Relaxed crystal structures

SrAl2Bi2 (R-3m), relaxed in HSE06+D3:
{"group": "R-3m", "cell": {"a": 4.438, "c": 26.628}, "sites": [["Sr", "3a", 0, 0, 0], ["Al", "6c", 0, 0, 0.453], ["Bi", "6c", 0, 0, 0.2527]]}

Na2BaBi2 (R-3m), relaxed in HSE06+D3:
{"group": "R-3m", "cell": {"a": 5.222, "c": 20.434}, "sites": [["Ba", "3a", 0, 0, 0], ["Na", "6c", 0, 0, 0.1977], ["Bi", "6c", 0, 0, 0.4246]]}

K2BaBi2 (R-3m), relaxed in r2SCAN+rVV10:
{"group": "R-3m", "cell": {"a": 5.725, "c": 20.768}, "sites": [["Ba", "3a", 0, 0, 0], ["K", "6c", 0, 0, 0.1933], ["Bi", "6c", 0, 0, 0.423]]}

K2BaBi2 (R-3m), relaxed in HSE06+D3:
{"group": "R-3m", "cell": {"a": 5.641, "c": 20.035}, "sites": [["Ba", "3a", 0, 0, 0], ["K", "6c", 0, 0, 0.1946], ["Bi", "6c", 0, 0, 0.4214]]}

Bi2Se2S (R-3m), relaxed in HSE06+D3:
{"group": "R-3m", "cell": {"a": 4.046, "c": 27.832}, "sites": [["Bi", "6c", 0, 0, 0.3978], ["S", "3a", 0, 0, 0], ["Se", "6c", 0, 0, 0.2125]]}

CaMg2Bi2 (R-3m), relaxed in HSE06+D3:
{"group": "R-3m", "cell": {"a": 4.562, "c": 24.181}, "sites": [["Ca", "3a", 0, 0, 0], ["Mg", "6c", 0, 0, 0.1315], ["Bi", "6c", 0, 0, 0.252]]}
